Relaxed point defects in Sr3Zr2S2O5 (Cmc21)

Each is one defect in a periodic cell, named by the atoms that it adds and removes. Nearby atoms may have rearranged, and its site needn't be the most stable one. Unless it was free, the lattice is the bulk crystal's, which may come from another functional.

S in place of one Sr atom (O40S17Sr23Zr16, charge -3, atomic moments summing to 0.8 μB), loosely relaxed in r2SCAN:
96
Lattice="0 0 -11.7438 0 -11.7277 -5.8719 -11.9181 -2.9319 -5.8719" pbc="T T T"
O -9.726 -11.585 -20.692
Sr -11.914 -13.22 -19.136
Sr -7.775 -13.156 -19.129
Zr -9.894 -10.255 -19.137
S -7.247 -10.239 -19.076
O -9.924 -11.997 -17.858
O -9.854 -6.142 -17.86
O -2.032 -12.01 -17.33
O -9.818 -9.089 -17.326
S -7.22 -13.239 -16.196
S -4.672 -10.273 -16.199
Zr -2.029 -10.214 -16.157
Zr -9.857 -7.371 -16.165
Zr -9.844 -13.146 -16.124
Sr -7.722 -10.285 -16.147
S -7.275 -7.322 -16.085
Sr -4.254 -7.311 -16.138
Sr -7.775 -4.372 -16.112
O -11.914 -13.109 -15.996
O -0.002 -10.463 -15.976
O -9.645 -11.49 -14.927
O -9.966 -5.664 -14.88
O -2.218 -8.646 -14.824
O -2.138 -11.494 -14.412
O -10.005 -8.57 -14.412
O -2.085 -5.571 -14.362
O -9.78 -2.704 -14.413
S -7.244 -10.292 -13.251
Sr -4.167 -10.228 -13.275
Zr -2.036 -7.329 -13.257
Sr -7.773 -13.159 -13.249
Zr -10.019 -10.255 -13.154
S -4.69 -7.309 -13.175
Zr -9.857 -4.363 -13.172
S -7.27 -4.44 -13.161
Sr -4.165 -4.376 -13.216
Sr -0.004 -4.427 -13.152
Zr -2.081 -1.487 -13.228
S -4.706 -1.423 -13.163
Sr -7.831 -7.413 -13.114
O -0.005 -7.271 -13.04
O -9.88 -12.033 -12.023
O -1.981 -9.069 -11.991
O -10.037 -6.108 -11.95
O -2.077 -3.206 -11.984
O -9.393 -8.957 -11.577
O -1.992 -11.988 -11.451
O -2.11 -6.155 -11.451
O -9.923 -3.189 -11.453
O -0.004 -4.429 -10.373
S -7.25 -13.201 -10.312
Zr -9.892 -13.149 -10.287
Sr -7.675 -10.25 -10.293
S -4.676 -10.307 -10.34
Zr -2.064 -10.212 -10.254
Zr -10.019 -7.392 -10.265
Sr -0.004 -7.368 -10.324
Sr -4.218 -7.342 -10.25
Zr -2.072 -4.44 -10.287
Sr -4.122 -1.449 -10.255
Sr 0 -1.402 -10.267
S -7.264 -7.29 -10.229
Sr -11.915 -4.389 -10.202
Sr -7.732 -4.414 -10.218
S -4.653 -4.388 -10.207
O -2.279 -8.557 -9.053
O -9.669 -5.59 -9.034
O -1.946 -2.73 -9.008
O -2.047 -11.474 -8.531
O -9.848 -8.5 -8.495
O -1.92 -5.638 -8.534
O -9.866 -2.681 -8.53
O -0.001 -7.851 -7.884
Sr -0.004 -4.116 -7.614
Sr 0.001 -10.305 -7.379
Sr -4.142 -10.218 -7.382
S -4.672 -7.357 -7.351
Sr -7.744 -7.308 -7.351
Zr -9.836 -4.422 -7.351
O -0.001 -1.334 -7.425
Zr -1.902 -7.323 -7.272
S -7.213 -4.365 -7.27
S -4.646 -1.501 -7.314
Zr -2.065 -1.428 -7.302
Sr -4.093 -4.473 -7.23
O -2.032 -9.104 -6.153
O -1.898 -3.177 -6.076
O -2.53 -6.027 -5.69
O -9.892 -3.214 -5.586
S -0.007 -6.276 -5.46
Zr -1.907 -4.458 -4.385
Sr -4.187 -1.498 -4.367
S -4.683 -4.367 -4.34
O -0.004 -3.868 -3.84
O -2.253 -2.66 -3.161
O -0.001 -1.521 -1.516

S in place of one Zr atom (O40S17Sr24Zr15, charge +2), loosely relaxed in r2SCAN:
96
Lattice="0 0 -11.7438 0 -11.7277 -5.8719 -11.9181 -2.9319 -5.8719" pbc="T T T"
Zr -9.889 -13.362 -22.066
O -10.193 -11.483 -20.599
S -10.077 -10.958 -19.205
Sr -7.629 -13.361 -19.081
S -8.166 -10.328 -19.091
O -11.315 -10.189 -18.975
Sr -11.775 -7.584 -18.874
O -10.091 -12.067 -18.211
O -9.929 -6.107 -17.872
O -2.141 -11.93 -17.432
O -9.94 -8.992 -17.039
S -7.295 -13.09 -16.188
S -4.691 -10.194 -16.205
Sr -4.271 -7.294 -16.215
O -0.008 -10.592 -16.054
Sr -11.904 -10.266 -16.099
Zr -2.046 -10.297 -16.145
Sr -7.844 -10.175 -16.063
S -7.242 -7.306 -16.127
Sr -7.681 -4.406 -16.147
Zr -9.861 -13.286 -15.991
O -11.889 -13.234 -16.035
Zr -9.848 -7.33 -16.047
O -9.913 -11.422 -14.952
O -9.838 -5.448 -14.968
O -1.74 -8.614 -14.833
O -1.744 -5.733 -14.504
O -2.242 -11.501 -14.445
O -9.813 -8.438 -14.252
O -9.769 -2.567 -14.348
Sr -0.191 -10.528 -13.307
Sr -7.684 -13.223 -13.193
Sr -4.279 -10.362 -13.242
S -7.266 -10.291 -13.203
Zr -9.885 -10.232 -13.166
Zr -2.075 -7.356 -13.224
Sr -11.908 -7.303 -13.211
Sr -7.75 -7.333 -13.166
S -4.53 -7.348 -13.21
Zr -9.849 -4.386 -13.239
S -7.201 -4.447 -13.208
Sr -4.208 -4.335 -13.197
Zr -2.013 -1.505 -13.235
S -4.671 -1.42 -13.233
O -9.851 -6.049 -12.059
O -1.782 -8.963 -11.959
O -1.991 -3.178 -12.016
O -10.049 -11.93 -11.862
O -2.031 -11.922 -11.572
O -1.773 -6.067 -11.606
O -9.866 -3.124 -11.459
O -9.786 -9.087 -11.422
Sr -7.704 -10.18 -10.359
Sr -0.007 -1.562 -10.35
Zr -2.022 -10.266 -10.291
S -4.659 -10.231 -10.272
Zr -9.877 -7.308 -10.265
Sr -7.716 -4.391 -10.296
S -4.646 -4.4 -10.311
Zr -2.041 -4.388 -10.276
Sr -4.201 -1.427 -10.286
S -7.297 -13.091 -10.235
S -7.233 -7.301 -10.244
Sr -4.224 -7.32 -10.202
O -0.009 -4.268 -10.095
O -9.921 -5.442 -9.159
O -2.094 -2.649 -9.115
O -2.057 -8.589 -9.005
O -2.052 -11.503 -8.608
O -9.929 -8.232 -8.574
O -2.142 -5.653 -8.613
O -9.792 -2.583 -8.446
Zr -9.866 -4.473 -7.369
S -7.261 -4.437 -7.352
Zr -2.121 -1.529 -7.383
O -0.03 -1.393 -7.384
Sr -3.923 -10.295 -7.346
Sr -0.041 -10.327 -7.346
S -4.737 -7.455 -7.336
Sr -7.888 -7.346 -7.323
Zr -2.079 -7.313 -7.344
O -0.02 -7.143 -7.322
Sr -4.229 -4.466 -7.327
O -11.902 -4.205 -7.274
S -4.715 -1.535 -7.327
O -1.911 -9.018 -6.071
O -2.087 -3.186 -6.149
O -2.184 -6.123 -5.634
O -9.769 -3.221 -5.592
O -0.012 -4.407 -4.701
Sr -0.076 -7.218 -4.523
Sr -0.023 -1.503 -4.53
S -4.638 -4.381 -4.352
Zr -2.022 -4.404 -4.409
Sr -4.17 -1.449 -4.411
O -2.003 -2.684 -3.22

S in place of one Zr atom (O40S17Sr24Zr15, charge -2), loosely relaxed in r2SCAN:
96
Lattice="0 0 -11.7438 0 -11.7277 -5.8719 -11.9181 -2.9319 -5.8719" pbc="T T T"
O -11.861 -13.237 -21.847
S -10.29 -10.323 -20.002
Sr -7.879 -12.986 -19.126
S -6.98 -10.287 -19.117
O -10.166 -12.24 -17.769
O -10.078 -6.088 -17.785
O -2.056 -11.952 -17.327
O -9.589 -8.941 -17.18
Sr -11.553 -10.325 -16.572
Sr -7.685 -10.206 -16.293
Sr -11.915 -4.469 -16.282
Zr -9.863 -13.278 -16.163
S -7.254 -13.141 -16.184
S -4.604 -10.175 -16.144
Zr -2.021 -10.236 -16.14
Zr -9.863 -7.359 -16.116
S -7.218 -7.217 -16.084
Sr -4.183 -7.247 -16.101
Sr -7.719 -4.366 -16.109
O -9.977 -11.52 -14.911
O -1.917 -8.519 -14.87
O -9.986 -5.548 -14.868
O -2.135 -11.454 -14.411
O -2.311 -5.584 -14.444
O -9.794 -2.6 -14.371
O -9.798 -8.483 -14.308
Sr -11.913 -13.244 -13.361
Sr -0.007 -4.335 -13.359
Sr -7.711 -13.257 -13.256
Zr -9.861 -10.267 -13.261
S -7.254 -10.332 -13.253
Sr -0.023 -10.288 -13.327
Sr -4.169 -10.284 -13.228
Sr -7.729 -7.372 -13.208
S -4.742 -7.415 -13.178
Zr -2.056 -7.243 -13.176
Sr -4.236 -4.46 -13.151
S -7.28 -4.398 -13.173
Zr -9.863 -4.339 -13.215
S -4.637 -1.534 -13.182
Zr -2.052 -1.452 -13.222
O -0.252 -6.641 -12.853
O -10.027 -12.036 -12.042
O -1.825 -9.02 -11.959
O -10.061 -6.158 -11.991
O -1.889 -3.153 -11.938
O -2.135 -11.977 -11.475
O -9.757 -9.114 -11.473
O -2.467 -6.057 -11.432
O -9.785 -3.365 -11.338
Zr -9.825 -13.244 -10.362
Zr -9.915 -7.381 -10.392
S -7.209 -13.193 -10.347
Sr -7.552 -10.213 -10.26
S -4.6 -10.171 -10.313
Zr -2 -10.249 -10.294
Zr -2.061 -4.446 -10.285
Sr -4.156 -1.396 -10.263
S -7.323 -7.261 -10.228
Sr -4.303 -7.237 -10.247
Sr -7.697 -4.345 -10.246
S -4.711 -4.262 -10.203
O -0.007 -10.619 -10.05
O -0.026 -4.624 -10.148
O -9.487 -11.411 -9.241
O -1.932 -8.586 -9.008
O -10.072 -5.787 -8.958
O -1.929 -2.665 -9.03
O -9.784 -8.807 -8.653
O -2.189 -11.496 -8.54
O -2.187 -5.55 -8.488
O -9.723 -2.731 -8.451
Sr -0.029 -4.436 -7.487
Zr -2.051 -7.307 -7.414
Zr -9.867 -4.445 -7.351
Zr -2.04 -1.456 -7.354
Sr -4.139 -10.28 -7.338
S -4.65 -7.374 -7.312
O -0.001 -7.078 -7.262
S -7.28 -4.556 -7.302
Sr -4.217 -4.44 -7.313
O -11.916 -4.168 -7.273
S -4.655 -1.504 -7.326
Sr -7.892 -7.599 -7.236
O 0 -1.196 -7.246
O -1.854 -8.997 -6.077
O -1.899 -3.149 -6.084
O -2.169 -6.111 -5.612
O -9.805 -3.235 -5.552
Sr -0.116 -7.382 -4.698
Sr -0.029 -1.479 -4.515
Zr -2.075 -4.426 -4.406
S -4.679 -4.288 -4.4
Sr -4.165 -1.39 -4.375
O -0.024 -4.706 -4.324
O -1.868 -2.708 -3.143

S in place of one Zr atom (O40S17Sr24Zr15, charge -4), loosely relaxed in r2SCAN:
96
Lattice="0 0 -11.7438 0 -11.7277 -5.8719 -11.9181 -2.9319 -5.8719" pbc="T T T"
O -11.056 -11.931 -20.914
S -9.555 -11.221 -20.309
S -7.097 -10.328 -19.182
Sr -7.747 -13.155 -19.092
Sr -11.803 -13.165 -18.976
Sr -11.854 -7.55 -18.862
O -9.984 -6.083 -17.837
O -10.181 -12.042 -17.517
O -2.276 -12.035 -17.359
O -9.718 -8.887 -17.213
O -0.033 -10.758 -16.584
Sr -11.615 -10.314 -16.541
Sr -7.817 -10.247 -16.331
Sr -11.883 -4.447 -16.31
Zr -1.958 -10.272 -16.19
Zr -9.854 -13.241 -16.057
S -7.256 -13.16 -16.119
S -4.649 -10.239 -16.131
Zr -9.837 -7.319 -16.059
S -7.223 -7.284 -16.089
Sr -4.153 -7.323 -16.138
Sr -7.722 -4.383 -16.149
O -2.061 -8.541 -14.965
O -9.92 -5.482 -14.959
O -10.025 -11.461 -14.811
O -2.037 -5.559 -14.472
O -1.989 -11.421 -14.408
O -9.854 -2.652 -14.384
O -9.871 -8.446 -14.293
S -7.241 -10.277 -13.307
Sr -11.879 -13.201 -13.241
Sr -7.723 -13.225 -13.161
Sr -4.098 -10.249 -13.241
Sr -7.73 -7.342 -13.16
S -4.708 -7.347 -13.181
Zr -2.033 -7.35 -13.213
Zr -9.838 -4.379 -13.209
S -7.216 -4.394 -13.199
Sr -4.116 -4.443 -13.169
S -4.688 -1.564 -13.229
Zr -2.068 -1.463 -13.2
Zr -9.877 -10.23 -13.146
O -0.152 -7.083 -13.107
O -11.913 -4.377 -13.039
O -11.905 -10.053 -12.948
O -9.802 -6.116 -12.119
O -9.824 -11.974 -11.959
O -1.936 -9.061 -11.964
O -1.989 -3.188 -11.993
O -2.113 -11.97 -11.482
O -2.201 -6.059 -11.479
O -9.72 -9.004 -11.42
O -9.802 -3.214 -11.429
Sr -7.562 -10.22 -10.363
Zr -9.887 -13.237 -10.301
S -7.195 -13.22 -10.304
S -4.609 -10.192 -10.302
Zr -9.832 -7.222 -10.28
Sr -7.708 -4.37 -10.26
Sr -4.193 -1.432 -10.299
Zr -2.006 -10.256 -10.221
S -7.219 -7.275 -10.198
Sr -4.143 -7.276 -10.243
O -0.009 -4.46 -10.247
Zr -2.045 -4.41 -10.231
S -4.674 -4.341 -10.233
O -0.018 -10.62 -10.055
Sr -11.832 -9.845 -9.997
O -9.876 -5.383 -9.188
O -1.881 -8.504 -9.055
O -1.979 -2.615 -9.091
O -10.105 -8.145 -8.613
O -2.196 -11.45 -8.5
O -2.104 -5.55 -8.489
O -9.762 -2.592 -8.335
S -4.665 -1.442 -7.369
Zr -2.035 -1.436 -7.358
Sr -4.183 -10.314 -7.298
Sr -8.043 -7.611 -7.267
S -4.629 -7.367 -7.331
Zr -2.001 -7.32 -7.307
S -7.235 -4.53 -7.336
Zr -9.838 -4.4 -7.341
Sr -4.2 -4.421 -7.295
Sr 0 -4.382 -7.295
O -2.023 -9.076 -6.165
O -2.158 -3.167 -6.183
O -2.141 -6.088 -5.581
O -9.701 -3.264 -5.564
O -0.027 -4.268 -4.683
Sr -0.016 -1.457 -4.467
S -4.678 -4.37 -4.363
Zr -2.073 -4.341 -4.42
Sr -4.167 -1.433 -4.406
O -2.03 -2.604 -3.242
O -0.012 -1.285 -1.422

S in place of one Zr atom (O40S17Sr24Zr15, charge +1, atomic moments summing to 0.7 μB), loosely relaxed in r2SCAN:
96
Lattice="0 0 -11.7438 0 -11.7277 -5.8719 -11.9181 -2.9319 -5.8719" pbc="T T T"
Zr -9.882 -13.331 -22.049
O -10.09 -11.439 -20.563
S -10.108 -10.781 -19.16
Sr -7.678 -13.269 -19.088
S -7.352 -10.343 -19.083
O -11.612 -10.387 -19.039
Sr -11.753 -7.661 -18.862
O -10.02 -11.954 -18.158
O -9.953 -6.103 -17.884
O -2.112 -11.97 -17.383
O -10.007 -8.954 -17.148
S -7.285 -13.139 -16.162
Sr -7.833 -10.211 -16.153
S -4.682 -10.222 -16.165
Sr -4.22 -7.324 -16.182
O -11.903 -13.15 -16.102
O -0.01 -10.479 -16.052
Sr -11.9 -10.319 -16.13
Zr -2.065 -10.295 -16.146
Zr -9.855 -7.332 -16.059
S -7.246 -7.307 -16.119
Sr -7.692 -4.407 -16.147
Zr -9.862 -13.27 -16.018
O -9.891 -11.416 -14.968
O -9.842 -5.448 -14.986
O -1.886 -8.556 -14.914
O -1.816 -5.686 -14.465
O -2.191 -11.463 -14.41
O -9.798 -2.569 -14.357
O -9.825 -8.454 -14.297
Sr -0.126 -10.475 -13.259
Zr -9.852 -4.391 -13.251
Sr -7.691 -13.223 -13.189
S -7.264 -10.295 -13.199
Sr -4.242 -10.316 -13.22
Zr -9.869 -10.242 -13.185
Zr -2.083 -7.379 -13.229
Sr -7.746 -7.334 -13.167
S -4.569 -7.327 -13.206
S -7.216 -4.413 -13.209
Sr -4.178 -4.368 -13.196
S -4.652 -1.467 -13.222
Zr -2.018 -1.507 -13.23
O -9.871 -6.051 -12.065
O -1.942 -9.033 -12.005
O -1.962 -3.19 -12.018
O -10.015 -11.913 -11.865
O -1.815 -6.096 -11.566
O -2.038 -11.963 -11.515
O -9.823 -9.056 -11.47
O -9.894 -3.114 -11.478
S -7.289 -13.129 -10.263
Zr -2.053 -10.277 -10.276
Sr -7.768 -10.202 -10.265
S -4.67 -10.243 -10.275
Zr -9.869 -7.311 -10.271
S -7.237 -7.3 -10.253
Sr -7.717 -4.402 -10.289
S -4.654 -4.4 -10.308
Zr -2.041 -4.397 -10.267
Sr -0.022 -1.558 -10.344
Sr -4.206 -1.444 -10.279
Sr -4.206 -7.331 -10.219
O -0.014 -4.25 -10.076
O -2.061 -8.544 -9.051
O -9.925 -5.478 -9.146
O -2.108 -2.634 -9.111
O -2.064 -11.46 -8.564
O -9.947 -8.356 -8.628
O -2.118 -5.612 -8.568
O -9.825 -2.587 -8.477
Zr -9.876 -4.474 -7.366
Zr -2.109 -1.508 -7.377
O -0.029 -1.387 -7.383
Sr -4.053 -10.295 -7.335
Sr -0.045 -10.327 -7.33
Sr -7.887 -7.456 -7.311
S -4.696 -7.389 -7.329
Zr -2.072 -7.327 -7.347
O -0.012 -7.201 -7.349
S -7.277 -4.454 -7.348
Sr -4.215 -4.435 -7.335
Sr -0.004 -4.423 -7.315
O -11.908 -4.189 -7.293
S -4.715 -1.501 -7.323
O -2.075 -3.183 -6.153
O -1.961 -9.051 -6.113
O -2.118 -6.133 -5.618
O -9.811 -3.196 -5.597
O -0.01 -4.365 -4.653
Sr -0.031 -7.237 -4.473
Sr -0.025 -1.541 -4.536
S -4.651 -4.396 -4.369
Zr -2.028 -4.407 -4.402
Sr -4.18 -1.462 -4.401
O -2.02 -2.662 -3.228

S in place of one Zr atom (O40S17Sr24Zr15, charge -1, atomic moments summing to 0.8 μB), loosely relaxed in r2SCAN:
96
Lattice="0 0 -11.7438 0 -11.7277 -5.8719 -11.9181 -2.9319 -5.8719" pbc="T T T"
O -11.898 -13.235 -21.822
O -9.894 -11.229 -20.886
S -9.719 -10.218 -19.665
Sr -11.912 -13.167 -19.19
Sr -7.759 -13.123 -19.052
S -6.969 -10.307 -19.143
O -10.06 -12.185 -17.787
O -10.086 -6.057 -17.775
O -2.09 -11.985 -17.327
O -9.668 -8.932 -17.271
Sr -11.646 -10.323 -16.68
Sr -7.743 -10.217 -16.298
Zr -9.867 -13.256 -16.165
Zr -2.052 -10.264 -16.158
S -4.654 -10.209 -16.173
S -7.25 -13.131 -16.129
Zr -9.861 -7.356 -16.135
Sr -4.201 -7.267 -16.121
S -7.237 -7.237 -16.093
Sr -7.723 -4.363 -16.111
O -10.059 -11.5 -14.901
O -2.07 -8.529 -14.946
O -10.008 -5.552 -14.863
O -2.152 -11.457 -14.407
O -2.325 -5.564 -14.419
O -9.801 -8.489 -14.328
O -9.78 -2.561 -14.34
Sr -11.916 -13.209 -13.386
Zr -9.896 -10.251 -13.254
S -7.279 -10.331 -13.273
O -0.217 -6.956 -13.255
Sr -0.001 -4.48 -13.322
Sr -7.718 -13.254 -13.22
Sr -4.195 -10.293 -13.243
Sr -7.744 -7.371 -13.215
S -4.767 -7.396 -13.164
Zr -2.115 -7.305 -13.247
S -7.286 -4.421 -13.18
Sr -4.257 -4.447 -13.203
Zr -9.882 -4.323 -13.219
S -4.636 -1.528 -13.187
Zr -2.039 -1.469 -13.23
O -10.008 -11.992 -11.969
O -1.883 -9.048 -11.988
O -10.073 -6.136 -11.973
O -1.857 -3.168 -11.945
O -2.154 -12.002 -11.457
O -9.738 -9.083 -11.449
O -2.227 -6.131 -11.445
O -9.769 -3.333 -11.35
Zr -9.912 -7.342 -10.396
Sr -0.023 -1.571 -10.434
Zr -9.872 -13.265 -10.345
S -7.278 -13.13 -10.268
Zr -2.025 -10.26 -10.306
Sr -7.612 -10.209 -10.312
S -4.632 -10.179 -10.315
Zr -2.045 -4.459 -10.293
S -4.668 -4.319 -10.257
Sr -4.167 -1.418 -10.264
S -7.311 -7.259 -10.236
Sr -4.212 -7.269 -10.25
O -0.01 -4.632 -10.174
Sr -7.688 -4.336 -10.245
O -0.01 -10.585 -10.134
O -1.924 -8.582 -9.014
O -10.06 -5.764 -8.956
O -1.902 -2.694 -9.013
O -9.727 -8.768 -8.559
O -2.163 -11.495 -8.546
O -2.17 -5.571 -8.495
O -9.741 -2.701 -8.449
Sr -0.037 -4.419 -7.506
Sr -4.085 -10.279 -7.354
Zr -2.032 -7.313 -7.379
Zr -9.89 -4.437 -7.365
Zr -2.041 -1.445 -7.351
Sr -7.737 -7.49 -7.255
S -4.652 -7.377 -7.321
S -7.286 -4.514 -7.297
Sr -4.196 -4.444 -7.333
S -4.658 -1.52 -7.324
O -0.007 -7.064 -7.163
O -0.001 -1.166 -7.233
O -1.879 -9.039 -6.106
O -1.87 -3.158 -6.079
O -2.173 -6.125 -5.582
O -9.822 -3.207 -5.531
Sr -0.097 -7.345 -4.53
Sr -0.043 -1.461 -4.516
Zr -2.071 -4.425 -4.403
S -4.684 -4.282 -4.422
Sr -4.178 -1.385 -4.383
O -0.007 -4.73 -4.253
O -1.881 -2.704 -3.152
O 0.001 -1.197 -1.403

S in place of one Zr atom (O40S17Sr24Zr15, charge -3, atomic moments summing to 0.7 μB), loosely relaxed in r2SCAN:
96
Lattice="0 0 -11.7438 0 -11.7277 -5.8719 -11.9181 -2.9319 -5.8719" pbc="T T T"
O -10.849 -11.806 -20.769
S -9.34 -11.172 -20.297
S -7.21 -10.35 -19.156
Sr -7.716 -13.228 -19.057
Sr -11.839 -13.181 -19.003
Sr -11.854 -7.567 -18.866
O -9.988 -6.082 -17.846
O -10.109 -12.068 -17.617
O -2.242 -12.021 -17.359
O -9.731 -8.885 -17.219
Sr -11.605 -10.339 -16.565
O -0.016 -10.664 -16.465
Sr -7.842 -10.238 -16.285
Sr -11.911 -4.448 -16.304
Zr -1.991 -10.263 -16.179
Zr -9.849 -13.235 -16.088
S -7.246 -13.156 -16.112
S -4.665 -10.231 -16.139
Zr -9.85 -7.319 -16.059
S -7.234 -7.284 -16.092
Sr -4.172 -7.31 -16.137
Sr -7.718 -4.398 -16.147
O -2.013 -8.534 -14.974
O -9.924 -5.475 -14.965
O -10.003 -11.457 -14.842
O -2.036 -5.567 -14.477
O -2.031 -11.423 -14.408
O -9.83 -2.635 -14.371
O -9.874 -8.458 -14.294
S -7.245 -10.285 -13.322
Sr -11.889 -13.204 -13.233
Sr -7.726 -13.231 -13.175
Sr -4.121 -10.262 -13.229
S -4.704 -7.361 -13.187
Sr -7.735 -7.341 -13.167
Zr -2.033 -7.345 -13.209
Sr -4.124 -4.451 -13.167
Zr -9.848 -4.392 -13.207
S -7.219 -4.416 -13.202
S -4.684 -1.544 -13.224
Zr -2.058 -1.467 -13.204
Zr -9.89 -10.238 -13.148
O -0.143 -7.104 -13.11
O -11.914 -10.077 -12.946
O -9.824 -6.126 -12.121
O -1.954 -9.065 -11.974
O -1.984 -3.179 -11.991
O -9.833 -11.982 -11.936
O -2.119 -11.969 -11.479
O -2.193 -6.055 -11.487
O -9.707 -9.027 -11.423
O -9.787 -3.23 -11.423
Sr -7.508 -10.159 -10.435
Zr -9.873 -13.292 -10.303
S -7.211 -13.196 -10.294
S -4.615 -10.194 -10.277
Zr -9.849 -7.246 -10.284
Sr -7.709 -4.372 -10.256
Sr -4.183 -1.43 -10.282
Zr -2.009 -10.25 -10.227
S -7.23 -7.262 -10.193
Sr -4.147 -7.271 -10.249
O -0.015 -4.451 -10.236
Zr -2.051 -4.412 -10.231
S -4.674 -4.338 -10.235
O -0.009 -10.574 -10.103
Sr -11.88 -9.876 -10.021
O -9.894 -5.409 -9.177
O -1.897 -8.506 -9.058
O -1.982 -2.615 -9.088
O -10.108 -8.186 -8.623
O -2.176 -11.446 -8.505
O -2.12 -5.559 -8.491
O -9.772 -2.597 -8.363
Zr -9.851 -4.408 -7.362
S -4.677 -1.451 -7.358
Zr -2.052 -1.439 -7.355
Sr -4.157 -10.31 -7.298
Sr -8.059 -7.572 -7.261
S -4.656 -7.383 -7.333
Zr -2.016 -7.324 -7.313
S -7.254 -4.521 -7.327
Sr -4.212 -4.422 -7.295
Sr -0.017 -4.39 -7.305
O -0.002 -1.41 -7.18
O -2.036 -9.089 -6.172
O -2.154 -3.167 -6.181
O -2.16 -6.094 -5.588
O -9.73 -3.258 -5.554
O -0.033 -4.302 -4.692
Sr -0.019 -1.448 -4.476
S -4.684 -4.356 -4.359
Zr -2.078 -4.344 -4.421
Sr -4.158 -1.429 -4.412
O -2.022 -2.606 -3.24
O -0.01 -1.259 -1.406

S in place of one Zr atom (O40S17Sr24Zr15, charge +3, atomic moments summing to 0.6 μB), loosely relaxed in r2SCAN:
96
Lattice="0 0 -11.7438 0 -11.7277 -5.8719 -11.9181 -2.9319 -5.8719" pbc="T T T"
O -11.878 -13.344 -21.846
O -9.906 -10.941 -20.168
S -10.223 -9.762 -19.352
S -7.002 -10.291 -19.191
Sr -7.765 -13.148 -19.067
O -11.698 -9.757 -19.088
O -9.544 -9.57 -18.059
O -9.89 -6.278 -17.938
O -10.294 -12.131 -17.631
O -2.115 -11.91 -17.369
Sr -11.868 -10.395 -16.324
O -11.872 -7.635 -16.301
S -7.279 -13.147 -16.161
Sr -7.619 -10.271 -16.215
S -7.318 -7.34 -16.174
Sr -4.233 -7.26 -16.182
Sr -7.584 -4.374 -16.165
Zr -9.911 -13.271 -16.13
S -4.629 -10.172 -16.119
Zr -2.032 -10.233 -16.119
Zr -9.906 -7.158 -16.095
O -10.067 -5.568 -14.963
O -10.112 -11.609 -14.764
O -1.806 -8.546 -14.835
O -9.814 -8.624 -14.566
O -2.151 -11.516 -14.451
O -2.128 -5.606 -14.377
O -9.783 -2.541 -14.325
Sr -7.673 -13.255 -13.252
S -7.272 -10.34 -13.271
Sr -0.016 -10.258 -13.29
Sr -0.139 -4.155 -13.334
Sr -4.242 -10.378 -13.198
Zr -9.889 -10.263 -13.24
Sr -7.702 -7.409 -13.228
S -4.639 -7.417 -13.216
Zr -2.163 -7.296 -13.22
S -7.283 -4.462 -13.238
Sr -4.231 -4.388 -13.205
Zr -9.88 -4.294 -13.187
S -4.703 -1.46 -13.198
Zr -2.087 -1.427 -13.22
O -11.917 -4.146 -13.133
O -10.02 -6.163 -12.097
O -1.752 -8.951 -11.919
O -2.034 -3.135 -11.93
O -10.031 -11.911 -11.801
O -2.191 -11.952 -11.516
O -2.111 -6.166 -11.488
O -9.753 -9.076 -11.446
O -9.765 -3.327 -11.396
Zr -9.918 -7.273 -10.456
Zr -9.858 -13.401 -10.38
Sr -7.687 -10.215 -10.356
Sr -0.148 -1.401 -10.358
S -7.306 -13.124 -10.258
Zr -2.018 -10.278 -10.297
S -7.32 -7.287 -10.273
Sr -4.227 -7.279 -10.258
Sr -7.635 -4.353 -10.282
S -4.637 -4.352 -10.276
Zr -2.034 -4.444 -10.313
Sr -4.199 -1.419 -10.28
S -4.655 -10.182 -10.243
O -0.043 -10.675 -10.057
O -10.048 -5.68 -9.071
O -1.869 -8.597 -8.992
O -1.823 -2.773 -8.996
O -2.126 -5.604 -8.551
O -2.163 -11.49 -8.541
O -9.908 -8.549 -8.422
O -9.771 -2.721 -8.392
Sr -0.001 -10.285 -7.478
Sr -0.093 -4.401 -7.468
Zr -2.037 -7.304 -7.376
Zr -9.87 -4.465 -7.401
Zr -2.054 -1.468 -7.355
Sr -3.989 -10.261 -7.285
Sr -7.658 -7.365 -7.337
S -4.642 -7.39 -7.348
S -7.251 -4.481 -7.34
Sr -4.2 -4.456 -7.342
S -4.658 -1.561 -7.349
O 0 -7.036 -7.209
O -1.879 -8.99 -6.056
O -1.892 -3.146 -6.058
O -2.172 -6.121 -5.596
O -9.81 -3.327 -5.521
Sr -0.076 -7.33 -4.64
Sr -0.084 -1.461 -4.519
O -0.002 -4.662 -4.355
Zr -2.06 -4.42 -4.418
S -4.653 -4.325 -4.395
Sr -4.221 -1.402 -4.395
O -1.912 -2.73 -3.113
O -0.007 -1.401 -1.324
